Relaxed structures from a DFT study of one NO molecule in hydrogenated amorphous silicon carbide (SiC:H) with 42% H (modelled as Si40C44H60)

They can include metastable forms, forms that only their symmetry keeps from distorting, and reference structures, such as a clean host or a free molecule. Many lattices were held, and may come from another functional. Learned potentials proposed many of the starting structures, and made any amorphous part.

A cell of the film with one added NO (44 C, 60 H, 1 N, 1 O and 40 Si atoms, net moment 1 μB), relaxed in r2SCAN+rVV10:
146
Lattice="11.2553 -0.079 0.1815 -0.0796 11.4437 -0.0946 0.1815 -0.0948 11.2771" pbc="T T T"
C 0.803 3.003 0.048
Si 0.383 6.787 0.027
C 1.999 5.915 0.336
C 6.618 2.841 0.4
C 1.693 0.1 0.601
H 9.575 5.563 0.554
H 1.78 8.861 0.678
H 3.298 3.592 0.809
Si 7.893 1.585 0.997
Si 1.95 4.191 0.963
H 2.69 6.491 0.959
H 4.35 10.02 0.99
C 9.374 2.805 1.069
Si 8.801 7.994 1.117
H 4.466 1.668 1.198
H 6.393 3.507 1.247
Si 11.018 11.262 1.192
C 10.658 7.653 1.523
Si 11.014 2.054 1.561
H 8.996 3.667 1.635
H 6.644 6.878 1.587
C 8.029 9.689 1.595
H 7.92 5.673 1.731
H 6.962 9.452 1.735
C 7.673 6.723 1.921
H 11.161 8.565 1.857
C 4.2 1.398 2.222
Si 2.379 0.746 2.25
H 10.658 6.987 2.396
H 5.384 10.341 2.524
H 4.074 4.162 2.733
C 7.398 0.931 2.76
C 0.873 1.874 2.826
C 1.594 4.645 2.774
H 0.605 5.122 2.755
Si 5.546 0.32 3.032
H 2.304 5.436 3.038
H 7.668 6.883 3.004
C 10.445 10.807 2.974
Si 8.501 10.88 3.015
Si 4.316 2.87 3.412
H 8.623 3.288 3.492
O 9.754 5.262 3.568
C 2.027 11.166 3.748
H 9.697 8.154 3.812
H 2.122 10.075 3.758
Si 7.562 2.383 3.943
Si 1.447 3.2 3.911
Si 0.379 0.516 3.997
C 5.888 3.106 4.349
N 8.914 5.657 4.28
Si 10.166 9.463 4.326
H 6.08 5.886 4.363
H 6.973 8.212 4.61
C 3.004 2.458 4.69
C 5.039 0.316 4.864
C 8.648 10.393 4.855
Si 3.164 0.576 5.11
H 3.31 5.409 5.125
H 5.214 10.771 5.153
Si 5.753 4.743 5.256
H 0.885 8.591 5.376
Si 7.623 9.068 5.643
Si 5.88 1.779 5.716
C 7.832 1.847 5.717
Si 0.126 3.081 5.79
H 10.291 6.654 5.818
C 11.206 9.022 5.834
C 10.99 1.073 5.923
C 3.967 4.962 5.886
H 10.051 5.027 6.016
Si 9.123 0.482 6.083
H 0.226 10.008 6.202
Si 3.271 3.269 6.323
C 9.982 4.077 6.542
H 4.412 8.334 6.494
H 6.246 10.961 6.623
Si 8.255 3.401 6.726
H 4.021 5.688 6.702
C 6.814 4.724 6.811
Si 10.218 7.722 6.846
C 6.574 9.951 6.813
C 2.585 0.243 6.929
H 2.501 8.977 6.913
C 1.536 3.05 7.098
C 8.408 8.086 7.115
C 4.805 2.344 7.164
Si 1.054 1.21 7.271
H 2.773 7.167 7.488
Si 5.244 8.997 7.532
H 10.235 4.316 7.584
Si 7.296 6.474 7.719
H 0.178 6.122 7.829
C 8.792 0.031 7.875
Si 2.636 10.087 7.869
H 1.303 3.608 8.015
Si 3.986 0.862 8.05
H 8.418 2.805 8.076
Si 5.749 3.694 8.105
Si 7.88 9.848 8.096
H 7.942 0.674 8.168
H 2.352 5.757 8.39
C 10.967 6.967 8.402
H 10.489 9.784 8.427
C 4.403 10.477 8.39
H 9.599 0.324 8.534
C 2.704 6.794 8.517
C 5.912 7.523 8.59
H 8.329 4.452 8.787
H 6.663 2.947 8.99
C 0.508 0.86 9.057
C 8.174 5.492 9.069
H 3.039 2.662 9.169
C 4.725 4.708 9.302
Si 4.444 6.553 9.275
Si 1.188 7.709 9.252
H 10.853 1.365 9.417
H 3.718 4.284 9.361
C 1.597 9.565 9.372
Si 11.265 10.458 9.501
C 3.318 1.695 9.608
H 10.171 3.068 9.568
Si 9.667 6.346 9.674
C 7.172 9.965 9.894
H 7.548 5.463 9.976
Si 5.363 10.597 9.993
Si 6.997 8.131 10.116
H 9.282 8.612 10.053
H 4.129 1.934 10.302
H 5.17 4.475 10.281
H 5.581 0.574 10.465
Si 1.718 1.375 10.491
C 8.794 7.747 10.5
H 2.618 5.797 10.618
H 4.364 6.927 10.698
H 7.285 3.352 10.906
Si 10.594 3.522 10.922
C 10.49 5.355 11.02
H 4.469 8.629 11.106
Si 2.439 9.868 11.07
C 10.268 10.361 11.063
C 4.293 9.706 11.219
H 5.86 2.384 11.267
H 6.225 7.714 11.299
H 10.414 9.298 11.279
Si 8.377 10.667 11.271

A cell of the film with one added NO (44 C, 60 H, 1 N, 1 O and 40 Si atoms, net moment 1 μB), relaxed in r2SCAN+rVV10:
146
Lattice="11.2553 -0.079 0.1815 -0.0796 11.4437 -0.0946 0.1815 -0.0948 11.2771" pbc="T T T"
C 0.805 3.004 0.045
Si 0.382 6.784 0.034
C 2.001 5.917 0.343
C 6.624 2.841 0.39
H 9.578 5.556 0.548
C 1.7 0.107 0.601
H 1.776 8.87 0.684
H 3.285 3.59 0.839
Si 7.899 1.585 0.984
Si 1.938 4.195 0.971
H 2.69 6.492 0.972
H 4.358 10.009 0.987
C 9.377 2.801 1.063
Si 8.792 7.983 1.117
H 4.467 1.685 1.196
H 6.401 3.508 1.238
Si 11.025 11.262 1.193
H 6.664 6.762 1.435
C 10.645 7.621 1.543
Si 11.017 2.054 1.558
H 8.997 3.669 1.617
C 8.031 9.688 1.594
H 6.964 9.453 1.737
H 8.003 5.665 1.777
C 7.659 6.7 1.881
H 11.15 8.515 1.916
Si 2.383 0.755 2.25
C 4.204 1.416 2.22
H 10.615 6.92 2.392
H 5.392 10.359 2.512
H 4.058 4.186 2.749
H 0.517 5.053 2.749
C 7.409 0.939 2.752
C 0.876 1.878 2.826
C 1.543 4.649 2.775
H 7.543 6.897 2.948
Si 5.549 0.335 3.027
H 2.195 5.486 3.045
C 10.454 10.806 2.974
Si 8.51 10.88 3.013
Si 4.311 2.887 3.41
H 8.601 3.35 3.482
N 9.502 4.942 3.638
C 2.036 11.172 3.746
H 9.701 8.154 3.822
H 2.133 10.082 3.755
Si 7.551 2.384 3.936
Si 1.439 3.203 3.919
Si 0.386 0.519 3.997
C 5.889 3.12 4.344
O 8.883 5.689 4.303
Si 10.173 9.465 4.33
H 6.068 5.901 4.37
H 6.986 8.21 4.604
C 3.006 2.465 4.691
C 5.047 0.327 4.859
C 8.654 10.399 4.852
Si 3.17 0.583 5.109
H 3.309 5.414 5.132
H 5.227 10.782 5.146
Si 5.749 4.757 5.261
H 0.897 8.615 5.384
Si 7.631 9.068 5.638
Si 5.886 1.789 5.713
C 7.848 1.862 5.705
Si 0.13 3.087 5.798
H 10.346 6.656 5.821
C 11.214 9.037 5.839
C 10.998 1.076 5.923
C 3.965 4.967 5.893
H 10.05 5.03 6.031
Si 9.134 0.488 6.076
H 0.222 10.026 6.205
Si 3.272 3.273 6.326
H 4.416 8.336 6.494
C 9.993 4.084 6.564
H 6.253 10.96 6.617
Si 8.266 3.409 6.734
H 4.018 5.692 6.71
C 6.82 4.729 6.809
Si 10.236 7.72 6.842
C 6.58 9.949 6.808
C 2.593 0.245 6.928
H 2.506 8.977 6.916
C 1.543 3.05 7.105
C 8.42 8.084 7.105
C 4.814 2.35 7.162
Si 1.061 1.211 7.272
H 2.776 7.172 7.5
Si 5.25 8.998 7.53
H 10.249 4.31 7.608
Si 7.305 6.479 7.716
H 0.187 6.13 7.834
C 8.794 0.039 7.867
Si 2.642 10.089 7.87
Si 3.994 0.864 8.049
H 1.31 3.608 8.022
H 8.409 2.798 8.077
Si 5.755 3.7 8.105
Si 7.889 9.851 8.089
H 7.94 0.676 8.159
H 2.358 5.762 8.402
C 10.976 6.975 8.406
H 10.489 9.787 8.432
C 4.411 10.48 8.389
H 9.599 0.335 8.528
C 2.71 6.799 8.529
C 5.92 7.527 8.588
H 8.335 4.456 8.789
H 6.667 2.952 8.991
C 0.514 0.859 9.057
C 8.18 5.497 9.067
H 3.047 2.666 9.169
C 4.73 4.71 9.302
Si 4.453 6.556 9.279
Si 1.191 7.713 9.261
H 10.86 1.367 9.415
H 3.722 4.288 9.358
C 1.603 9.569 9.374
Si 11.27 10.459 9.504
C 3.326 1.699 9.607
H 10.171 3.063 9.565
Si 9.675 6.35 9.672
C 7.181 9.972 9.887
H 7.555 5.471 9.975
H 9.29 8.616 10.049
Si 5.369 10.598 9.993
Si 7.005 8.139 10.11
H 4.136 1.936 10.302
H 5.175 4.474 10.28
H 5.584 0.573 10.47
Si 1.724 1.379 10.489
C 8.802 7.753 10.496
H 2.625 5.801 10.627
H 4.38 6.923 10.705
H 7.291 3.354 10.898
Si 10.596 3.52 10.916
C 10.494 5.353 11.014
H 4.467 8.626 11.096
Si 2.443 9.873 11.072
C 10.275 10.358 11.068
C 4.297 9.703 11.216
H 5.867 2.385 11.257
H 6.227 7.743 11.294
H 10.42 9.295 11.287
Si 8.384 10.664 11.269

A cell of the film with one added NO (44 C, 60 H, 1 N, 1 O and 40 Si atoms, net moment 1 μB), relaxed in r2SCAN+rVV10:
146
Lattice="11.2553 -0.079 0.1815 -0.0796 11.4437 -0.0946 0.1815 -0.0948 11.2771" pbc="T T T"
C 0.81 2.999 0.073
Si 0.435 6.784 0.064
H 6.104 7.777 0.147
Si 8.257 10.735 0.065
H 5.737 2.564 0.232
C 2.041 5.895 0.37
C 1.726 0.099 0.634
H 9.619 5.574 0.594
H 1.732 8.866 0.712
H 3.259 3.56 0.938
Si 7.966 1.537 0.983
Si 1.922 4.188 1.021
H 2.741 6.459 0.996
H 4.342 9.802 1.034
C 9.389 2.808 1.094
H 4.444 1.729 1.237
Si 8.908 8.019 1.222
Si 11.047 11.256 1.231
O 5.557 4.905 1.384
Si 11.027 2.049 1.584
C 10.76 7.647 1.596
H 8.978 3.651 1.664
C 8.079 9.691 1.671
H 0.047 8.602 1.773
H 7.019 9.417 1.795
H 8.211 5.715 1.895
N 6.43 4.381 1.969
H 6.893 6.873 2.132
C 7.974 6.74 2.198
Si 2.391 0.751 2.286
C 4.196 1.444 2.261
H 10.723 6.953 2.45
H 5.41 10.4 2.49
C 7.41 0.992 2.765
C 0.889 1.871 2.848
C 1.458 4.645 2.809
H 0.397 4.958 2.783
H 3.902 4.19 2.895
Si 5.557 0.367 3.04
C 10.457 10.826 3.018
H 2.032 5.536 3.083
Si 8.516 10.919 3.06
H 8.248 6.826 3.254
Si 4.265 2.886 3.479
H 8.561 3.457 3.552
H 2.127 10.08 3.799
C 2.039 11.172 3.79
Si 7.546 2.452 3.946
H 9.725 8.183 3.873
Si 0.389 0.529 4.034
Si 1.445 3.189 3.95
H 6.001 5.938 4.325
C 5.865 3.158 4.357
Si 10.171 9.499 4.38
H 6.982 8.244 4.681
C 2.988 2.448 4.75
C 5.053 0.337 4.877
C 8.647 10.437 4.9
H 9.846 4.718 5.08
Si 3.173 0.578 5.156
Si 5.722 4.809 5.25
H 3.276 5.439 5.16
H 5.261 10.8 5.165
H 0.892 8.626 5.412
Si 5.876 1.808 5.726
C 7.815 1.893 5.727
Si 7.627 9.117 5.703
Si 0.108 3.106 5.778
H 10.232 6.691 5.834
C 3.941 4.989 5.912
C 11.217 9.055 5.882
C 10.982 1.099 5.959
C 9.911 4.199 6.043
Si 9.111 0.526 6.123
H 0.24 10.033 6.26
Si 3.244 3.295 6.362
Si 8.292 3.505 6.624
H 4.441 8.326 6.59
H 3.994 5.707 6.735
H 6.225 10.991 6.699
C 6.835 4.811 6.766
H 10.175 4.962 6.783
Si 10.226 7.745 6.877
H 2.537 9.002 6.948
C 6.573 9.986 6.882
C 2.597 0.268 6.979
C 1.481 3.093 7.135
C 4.804 2.379 7.175
C 8.426 8.147 7.174
Si 1.048 1.236 7.306
H 2.838 7.168 7.552
Si 5.265 9.013 7.618
Si 7.326 6.533 7.746
C 8.777 0.087 7.925
H 0.184 6.119 7.873
Si 2.655 10.108 7.915
H 8.7 2.996 7.959
Si 5.808 3.736 8.042
Si 4.005 0.89 8.095
H 1.262 3.628 8.069
H 7.927 0.734 8.21
Si 7.885 9.887 8.165
H 2.397 5.758 8.445
C 10.99 6.979 8.434
H 10.48 9.803 8.467
C 4.415 10.502 8.469
H 9.592 0.388 8.574
C 2.755 6.793 8.58
H 8.443 4.515 8.707
C 5.951 7.544 8.677
H 6.841 2.998 8.772
C 0.524 0.863 9.096
C 8.23 5.524 9.052
H 3.048 2.692 9.213
C 4.822 4.69 9.304
Si 4.501 6.528 9.331
Si 1.22 7.707 9.284
H 3.827 4.243 9.38
C 1.609 9.564 9.399
H 10.872 1.368 9.473
Si 11.281 10.459 9.534
C 3.341 1.726 9.648
H 10.182 3.084 9.593
Si 9.699 6.366 9.723
H 7.581 5.411 9.936
C 7.19 9.97 9.98
H 9.304 8.608 10.146
Si 5.342 10.538 10.102
H 6.899 1.821 10.198
Si 7.033 8.126 10.223
H 4.155 1.966 10.338
H 5.296 4.451 10.267
Si 1.741 1.38 10.525
C 8.832 7.74 10.605
H 5.44 0.463 10.727
H 2.666 5.75 10.655
H 4.44 6.822 10.772
Si 10.609 3.528 10.948
H 7.348 3.34 10.956
C 10.526 5.362 11.055
H 4.379 8.483 11.077
Si 2.436 9.848 11.107
C 10.317 10.328 11.111
C 6.939 2.345 11.152
H 10.5 9.267 11.314
C 4.272 9.559 11.253

A cell of the film with one added NO (44 C, 60 H, 1 N, 1 O and 40 Si atoms, net moment 1 μB), relaxed in r2SCAN+rVV10:
146
Lattice="11.2553 -0.079 0.1815 -0.0796 11.4437 -0.0946 0.1815 -0.0948 11.2771" pbc="T T T"
Si 0.434 6.758 0.024
C 0.823 2.973 0.065
H 6.122 7.756 0.11
C 2.03 5.866 0.328
C 6.658 2.805 0.397
C 1.726 0.069 0.618
H 9.614 5.551 0.582
H 1.845 8.822 0.681
H 3.29 3.556 0.913
Si 7.933 1.564 1.017
Si 1.94 4.166 1
H 2.71 6.451 0.95
H 4.376 10.051 1.015
C 9.405 2.789 1.102
H 4.494 1.664 1.231
H 6.442 3.484 1.236
O 5.171 5.763 1.228
Si 8.905 7.976 1.177
Si 11.05 11.233 1.212
H 7.646 5.805 1.411
C 10.774 7.656 1.539
Si 11.042 2.023 1.578
C 8.08 9.662 1.632
H 9.024 3.649 1.669
H 0.054 8.634 1.666
H 7.02 9.397 1.765
C 7.989 6.601 2.081
N 4.655 6.069 2.232
Si 2.408 0.715 2.272
C 4.227 1.383 2.252
H 10.775 6.998 2.421
H 5.437 10.337 2.546
H 7.107 6.982 2.602
C 7.439 0.934 2.786
C 0.909 1.839 2.838
H 3.991 4.141 2.831
C 1.501 4.62 2.792
H 0.448 4.959 2.773
H 8.635 6.147 2.844
C 10.475 10.784 2.995
Si 8.535 10.87 3.044
Si 5.583 0.314 3.063
H 2.098 5.498 3.062
Si 4.321 2.84 3.459
H 8.594 3.393 3.55
H 9.705 8.135 3.824
H 2.153 10.05 3.794
C 2.056 11.141 3.777
Si 1.471 3.162 3.932
Si 0.405 0.491 4.018
Si 7.579 2.394 3.965
Si 10.189 9.44 4.343
C 5.9 3.101 4.367
H 6.159 5.873 4.402
H 7 8.198 4.64
C 3.021 2.431 4.727
C 5.064 0.304 4.892
C 8.675 10.38 4.88
Si 3.186 0.556 5.141
H 9.818 4.673 5.135
H 3.341 5.407 5.118
H 5.25 10.764 5.185
Si 5.777 4.739 5.277
H 0.909 8.551 5.374
Si 5.894 1.775 5.738
C 7.841 1.838 5.74
Si 7.648 9.058 5.671
Si 0.126 3.071 5.763
H 10.25 6.622 5.8
C 11.234 8.985 5.84
C 11.002 1.062 5.939
C 3.986 4.96 5.89
Si 9.139 0.471 6.108
C 9.917 4.142 6.088
H 0.258 9.964 6.215
Si 3.273 3.273 6.346
H 4.454 8.306 6.54
Si 8.306 3.429 6.67
H 4.035 5.69 6.702
H 6.276 10.952 6.66
C 6.848 4.719 6.822
H 10.189 4.899 6.83
Si 10.238 7.681 6.839
C 6.604 9.941 6.846
H 2.546 8.976 6.918
C 2.604 0.243 6.958
C 1.505 3.065 7.113
C 8.439 8.081 7.141
C 4.818 2.35 7.188
Si 1.062 1.209 7.288
H 2.803 7.125 7.471
Si 5.281 8.984 7.571
Si 7.332 6.474 7.74
C 8.813 0.024 7.905
H 0.204 6.078 7.856
Si 2.668 10.079 7.886
H 8.68 2.912 8.011
H 1.282 3.603 8.045
Si 4.011 0.859 8.075
Si 5.808 3.681 8.112
Si 7.914 9.829 8.128
H 7.965 0.668 8.203
H 2.389 5.718 8.385
C 10.995 6.936 8.405
H 10.518 9.762 8.443
C 4.434 10.473 8.414
C 2.741 6.757 8.502
H 9.628 0.318 8.554
C 5.955 7.512 8.633
H 8.415 4.462 8.755
H 6.773 2.904 8.929
C 0.534 0.839 9.076
C 8.224 5.486 9.069
H 3.055 2.655 9.194
Si 1.228 7.677 9.246
C 4.823 4.698 9.345
Si 4.476 6.535 9.281
C 1.632 9.537 9.382
H 10.877 1.338 9.452
H 3.845 4.228 9.483
Si 11.299 10.434 9.515
C 3.342 1.689 9.633
H 10.188 3.048 9.596
Si 9.706 6.332 9.699
C 7.207 9.934 9.933
H 7.592 5.413 9.969
Si 5.402 10.584 10.016
H 9.318 8.589 10.101
Si 7.041 8.098 10.178
H 4.151 1.931 10.328
H 5.336 4.524 10.302
H 5.624 0.565 10.474
Si 1.743 1.352 10.511
H 2.659 5.716 10.615
C 8.844 7.722 10.558
H 4.337 6.959 10.681
H 7.321 3.303 10.892
Si 10.617 3.502 10.947
C 10.523 5.336 11.043
Si 2.481 9.84 11.08
C 10.306 10.336 11.081
H 4.532 8.627 11.166
C 4.336 9.703 11.249
H 5.896 2.345 11.277
H 10.459 9.274 11.293
Si 8.418 10.638 11.302

A cell of the film with one added NO (44 C, 60 H, 1 N, 1 O and 40 Si atoms, net moment 1 μB), relaxed in r2SCAN+rVV10:
146
Lattice="11.3069 0.6532 0.2007 0.643 11.8084 0.0345 0.1989 0.0314 11.1319" pbc="T T T"
C 1.933 6.927 0.077
H 3.038 6.91 0.101
C 3.998 2.873 0.402
Si 8.946 5.297 0.356
H 3.049 10.426 0.539
H 3.607 1.877 0.616
H 11.151 6.177 0.62
C 10.333 12.208 0.564
Si 9.098 2.177 0.81
C 7.176 2.303 0.777
H 1.62 6.137 0.756
Si 5.676 5.468 0.919
H 5.397 6.938 0.91
Si 1.457 8.553 0.946
C 10.855 9.309 1.076
Si 6.576 0.607 1.238
C 10.315 6.121 1.327
H 1.536 4.386 1.47
C 7.427 5.166 1.608
H 5.547 10.29 1.653
H 5.226 0.735 1.808
Si 3.964 4.077 1.818
C 8.171 8.29 1.839
Si 10.086 10.967 2.022
H 10.65 5.478 2.149
Si 10.058 7.869 2.051
H 3.004 1.112 2.236
Si 7.493 3.394 2.284
C 2.205 4.512 2.324
C 9.287 2.857 2.537
C 8.238 11.448 2.547
H 10.062 3.612 2.666
H 2.098 5.515 2.738
Si 7.496 6.701 2.655
C 2.138 8.542 2.687
C 5.63 10.009 2.713
H 5.036 9.097 2.797
H 2.741 9.444 2.849
H 2.788 7.675 2.868
Si 7.503 9.763 3.005
H 1.885 3.794 3.087
C 3.488 1.138 3.216
N 0.524 1.421 3.335
H 0.425 6.28 3.286
H 9.322 2.145 3.359
H 5.278 5.883 3.443
Si 4.651 2.65 3.461
C 6.557 2.53 3.608
H 8.597 6.508 3.627
H 5.315 7.622 3.624
C 5.93 6.727 3.705
C 10.988 7.682 3.811
C 10.912 10.709 3.782
Si 4.863 11.322 3.847
H 2.694 1.359 3.946
Si 0.706 8.571 3.869
H 11.507 11.598 4.04
Si 7.109 0.771 4.071
O 0.2 1.274 4.452
H 7.989 4.968 4.57
H 10.011 5.389 4.588
H 3.8 10.614 4.628
H 3.298 5.627 4.834
C 8.056 9.635 4.909
H 0.963 4.13 5.005
C 6.167 11.946 4.995
H 9.313 1.302 5.184
C 4.525 3.221 5.229
Si 9.651 10.688 5.223
Si 6.417 3.379 5.272
Si 10.08 6.726 5.258
H 1.233 8.639 5.268
C 8.469 0.627 5.368
C 7.436 4.904 5.52
Si 6.484 6.517 5.476
Si 3.282 4.473 5.785
Si 8.214 7.985 5.817
H 1.576 2.743 5.861
C 1.525 3.837 5.902
Si 6.733 10.523 6.044
Si 4.906 1.543 6.076
H 9.518 3.438 6.1
H 2.628 0.754 6.3
H 5.635 9.538 6.298
H 5.337 6.555 6.417
C 6.561 2.16 6.646
Si 8.839 4.593 6.755
C 3.414 0.973 7.035
H 10.935 9.469 6.994
C 10.244 10.32 6.991
H 0.8 11.738 7.017
Si 7.796 0.866 7.114
H 3.662 5.05 7.097
C 10.248 5.906 7.117
H 11.12 2.566 7.285
Si 0.459 4.211 7.415
H 2.727 8.005 7.546
H 4.215 11.86 7.629
H 3.016 1.731 7.719
C 8.392 8.15 7.68
C 7.448 11.163 7.694
H 5.488 4.3 7.824
Si 11.085 11.661 8.013
Si 6.451 3.201 8.074
H 7.429 7.909 8.142
Si 8.767 9.866 8.121
C 11.123 3.189 8.184
H 6.555 6.289 8.316
H 11.566 8.45 8.253
C 8.096 4.043 8.382
H 0.572 2.083 8.643
Si 9.71 7.054 8.555
C 2.807 7.923 8.642
H 3.234 10.624 8.564
C 9.032 1.014 8.682
H 2.515 4.319 8.79
C 1.548 4.835 8.877
H 3.862 7.696 8.861
H 4.643 2.188 9.027
Si 9.481 2.943 9.062
C 11.261 7.93 9.178
Si 6.512 11.943 9.231
C 5.703 1.998 9.255
Si 7.325 5.506 9.31
Si 2.4 9.659 9.307
Si 1.65 6.642 9.401
C 11.907 10.819 9.445
H 5.168 11.321 9.353
H 1.057 4.382 9.758
H 5.042 4.918 9.853
C 9.159 9.794 9.962
C 8.652 6.572 10.132
Si 10.89 9.403 10.249
H 0.909 0.801 10.322
Si 9.21 11.663 10.313
C 5.996 4.76 10.38
H 3.621 3.295 10.68
H 6.733 8.572 10.666
Si 0.937 11.291 10.69
Si 5.946 2.906 10.829
C 9.817 3.599 10.825
C 7.4 11.595 10.806
H 10.912 3.705 10.906
Si 8.184 8.364 10.953
H 7.212 10.541 11.011
C 2.344 10.087 11.175

A cell of the film with one added NO (44 C, 60 H, 1 N, 1 O and 40 Si atoms, net moment 1 μB), relaxed in r2SCAN+rVV10:
146
Lattice="11.3069 0.6532 0.2007 0.643 11.8084 0.0345 0.1989 0.0314 11.1319" pbc="T T T"
Si 8.933 5.269 0.345
C 3.984 2.871 0.401
H 11.126 6.18 0.532
H 3.04 10.406 0.473
C 10.315 12.188 0.547
H 3.58 1.88 0.61
H 1.622 6.114 0.691
Si 9.079 2.161 0.798
C 7.16 2.285 0.773
Si 5.681 5.456 0.935
H 5.395 6.924 0.929
Si 1.454 8.53 0.882
C 10.853 9.284 1.055
Si 6.558 0.591 1.234
C 10.324 6.101 1.277
N 0.945 1.697 1.387
H 1.545 4.41 1.462
C 7.433 5.143 1.612
H 5.535 10.272 1.659
H 5.214 0.718 1.809
Si 3.965 4.064 1.824
C 8.184 8.258 1.852
Si 10.07 7.834 2.037
Si 10.068 10.948 2.004
H 10.706 5.451 2.071
O 0.675 0.853 2.15
H 3.119 1.048 2.175
Si 7.489 3.368 2.289
C 2.212 4.535 2.317
C 9.276 2.844 2.526
C 8.223 11.43 2.536
H 10.062 3.595 2.604
C 2.148 8.534 2.609
H 2.124 5.546 2.714
Si 7.553 6.661 2.678
C 5.622 9.987 2.718
H 2.808 7.679 2.801
H 5.026 9.077 2.8
H 2.736 9.446 2.774
Si 7.495 9.744 3.008
H 1.877 3.841 3.097
C 3.483 1.107 3.198
H 9.388 2.123 3.337
H 0.45 6.223 3.27
Si 4.631 2.621 3.459
H 5.327 5.881 3.483
C 6.534 2.507 3.599
H 8.67 6.441 3.646
H 5.398 7.628 3.639
C 5.994 6.722 3.723
H 2.601 1.311 3.829
C 11.004 7.622 3.774
Si 0.727 8.557 3.802
C 10.901 10.688 3.759
Si 4.853 11.302 3.855
H 11.511 11.576 4.006
Si 7.095 0.757 4.064
H 8.063 4.907 4.557
H 3.793 10.591 4.636
H 3.29 5.614 4.813
C 8.038 9.656 4.91
H 0.932 4.25 4.972
C 6.153 11.936 4.999
H 9.296 1.32 5.167
C 4.506 3.209 5.22
H 1.305 8.696 5.168
Si 9.641 10.693 5.215
Si 6.403 3.363 5.255
C 8.463 0.632 5.356
C 7.47 4.86 5.486
Si 6.596 6.506 5.466
Si 10.397 7.183 5.603
H 1.475 2.754 5.695
C 1.475 3.844 5.837
Si 3.255 4.456 5.759
Si 8.282 8.036 5.836
Si 6.718 10.518 6.045
Si 4.884 1.534 6.071
H 9.474 3.345 6.126
H 2.608 0.748 6.296
H 11.475 7.904 6.326
H 5.63 9.52 6.296
H 5.478 6.581 6.442
C 6.539 2.153 6.64
Si 8.81 4.53 6.75
C 3.385 0.996 7.033
H 10.927 9.514 7.009
C 10.21 10.338 6.994
H 0.768 11.733 7.006
Si 7.777 0.861 7.105
H 3.617 5.038 7.074
C 10.169 5.819 7.065
H 11.104 2.521 7.29
Si 0.418 4.177 7.374
H 2.649 7.995 7.47
H 2.984 1.789 7.674
C 8.35 8.151 7.709
C 7.427 11.159 7.693
H 4.173 11.91 7.672
H 5.454 4.286 7.825
Si 11.046 11.666 8.006
Si 6.415 3.182 8.073
Si 8.744 9.865 8.132
C 11.1 3.164 8.173
H 7.376 7.921 8.154
H 11.499 8.428 8.233
H 6.53 6.27 8.318
C 8.06 4.015 8.381
Si 9.655 7.017 8.549
H 3.184 10.607 8.481
H 0.547 2.077 8.646
C 2.757 7.907 8.563
C 9.006 1.009 8.683
H 2.472 4.294 8.742
C 1.509 4.818 8.824
H 3.816 7.676 8.756
H 4.605 2.17 9.041
Si 9.451 2.925 9.055
C 11.214 7.897 9.155
Si 2.367 9.64 9.241
Si 6.485 11.931 9.226
C 5.668 1.984 9.255
Si 7.296 5.483 9.308
Si 1.617 6.624 9.341
H 5.145 11.298 9.345
C 11.87 10.788 9.411
H 1.014 4.375 9.709
H 5.019 4.91 9.876
C 9.134 9.782 9.971
C 8.622 6.544 10.13
Si 10.86 9.371 10.231
H 0.874 0.768 10.285
Si 9.185 11.65 10.312
C 5.978 4.747 10.391
Si 0.904 11.249 10.648
H 3.608 3.302 10.683
H 6.716 8.554 10.693
Si 5.928 2.893 10.829
C 9.796 3.579 10.808
C 7.374 11.581 10.8
H 10.89 3.685 10.886
Si 8.168 8.341 10.963
H 7.186 10.526 11.003
C 2.125 6.937 11.141
C 2.335 10.068 11.11
H 3.23 6.926 11.153
